Relaxed surfaces of TaCu3Te4 (Fmm2)

Miller indices refer to the conventional cell with roughly a = 8.3 Å, b = 8.3 Å, c = 12.2 Å. A slab's termination, or an adsorbate's site, needn't be the most stable one. Unless it was free, the lattice is the bulk crystal's, which may come from another functional.

A (001) slab (9 Cu, 3 Ta and 12 Te atoms), relaxed in r2SCAN+rVV10 with the first 11 atoms held:
24
Lattice="5.865 0 0 -0.0408 5.8649 0 0 0 31.6302" pbc="T T F"
Te 1.374 1.383 12.169
Te 4.451 4.482 12.169
Cu 2.912 2.932 13.455
Te 4.372 1.482 15.078
Te 1.452 4.383 15.078
Ta 0 0 16.632
Cu 2.933 0 16.643
Cu -0.02 2.932 16.643
Te 1.538 1.549 18.175
Te 4.286 4.316 18.175
Cu 0 0 19.461
Te 4.358 1.497 8.928
Te 1.467 4.368 8.928
Cu 0 0 10.382
Cu 2.933 0 10.557
Cu -0.02 2.932 10.557
Ta 2.912 2.932 10.615
Te 4.401 1.454 21.031
Te 1.423 4.411 21.031
Cu 2.933 0 22.618
Cu -0.02 2.932 22.618
Ta 2.912 2.932 22.604
Te 1.436 1.446 24.161
Te 4.388 4.419 24.161

A (110) slab (12 Cu, 4 Ta and 16 Te atoms), relaxed in r2SCAN+rVV10:
32
Lattice="5.865 0 0 0 12.0107 0 0 0 26.7957" pbc="T T F"
Te 4.39 1.384 7.388
Te 1.531 10.378 7.527
Ta 0.043 11.907 8.966
Cu 2.949 11.963 8.982
Cu 3.022 6.395 9.298
Cu 5.419 2.531 9.351
Te 4.472 4.657 10.266
Te 1.3 7.737 10.442
Te 1.539 1.52 10.532
Te 4.378 10.442 10.53
Ta 2.894 6.065 11.921
Cu 5.845 6.082 11.931
Cu 0.028 11.985 11.936
Cu 2.946 8.877 11.986
Te 4.299 1.524 13.266
Te 1.422 4.438 13.319
Te 4.437 7.529 13.529
Te 1.449 10.443 13.476
Cu 5.79 2.872 14.809
Cu 2.891 0.076 14.865
Ta 5.842 0.06 14.875
Cu 2.843 5.979 14.86
Te 4.359 4.437 16.265
Te 1.333 7.526 16.263
Te 1.571 1.731 16.354
Te 4.264 10.662 16.53
Cu 3.317 8.536 17.444
Cu 5.715 0.39 17.497
Ta 2.828 5.902 17.83
Cu 5.788 5.958 17.813
Te 1.341 4.373 19.269
Te 4.347 7.389 19.407

A (111) slab (9 Cu, 3 Ta and 12 Te atoms), relaxed in r2SCAN+rVV10 with the first 10 atoms held:
24
Lattice="5.865 0 0 2.9529 6.6831 0 0 0 30.1396" pbc="T T F"
Te 1.538 0.715 12.149
Cu 2.933 5.415 12.72
Te 4.405 3.373 13.337
Te 7.239 6.184 14.635
Ta 2.912 4.118 15.35
Cu 5.845 4.128 15.355
Te 1.42 2.072 16.001
Cu 8.777 6.66 16.592
Te 4.451 4.825 17.419
Cu 2.892 2.841 17.99
Cu 6.026 1.322 7.839
Te 4.476 5.958 8.017
Te 4.281 2.15 9.387
Cu 2.917 0.036 10.068
Ta 5.858 0.013 10.095
Te 7.31 4.665 10.736
Cu 5.851 2.552 11.346
Te 4.361 0.797 18.626
Te 7.198 3.705 19.835
Ta 2.843 1.616 20.631
Cu 5.801 1.649 20.627
Cu 3.346 4.221 21.238
Te 4.307 6.452 21.702
Te 4.366 2.406 22.619

A (012) slab (15 Cu, 5 Ta and 20 Te atoms), relaxed in r2SCAN+rVV10 with the first 16 atoms held:
40
Lattice="8.2655 0 0 -4.1327 10.2635 0 0 0 26.0323" pbc="T T F"
Cu 2.066 1.838 11.252
Cu 6.199 1.838 11.252
Te 1.949 4.422 11.277
Te 6.316 4.422 11.277
Cu 4.133 5.175 12.32
Te 0 7.83 12.405
Te 4.133 7.793 12.432
Ta 0 0.145 12.461
Te 2.183 1.047 13.712
Te 6.082 1.047 13.712
Cu -2.066 8.727 13.687
Cu 2.066 8.727 13.687
Cu 0 1.8 14.755
Te 4.133 4.455 14.84
Te 0 4.418 14.867
Ta 0 7.033 14.896
Te 0 4.225 7.294
Te 4.133 4.26 7.518
Ta 0 6.835 7.64
Te -2.162 7.754 8.736
Te 2.162 7.754 8.736
Cu -2.018 5.133 8.762
Cu 2.018 5.133 8.762
Cu 0 3.422 9.755
Te 0 0.848 9.897
Cu 0 8.476 9.877
Te 4.133 0.87 10.006
Ta 4.133 3.481 10
Cu -2.048 5.371 16.127
Cu 2.048 5.371 16.127
Te -2.171 7.986 16.141
Te 2.171 7.986 16.141
Cu 0 9.193 16.587
Te 0 0.826 17.197
Ta 4.133 3.798 17.394
Te 4.133 1.144 17.757
Cu 1.795 2.38 17.838
Cu 6.471 2.38 17.838
Te 2.036 4.763 18.633
Te 6.23 4.763 18.633
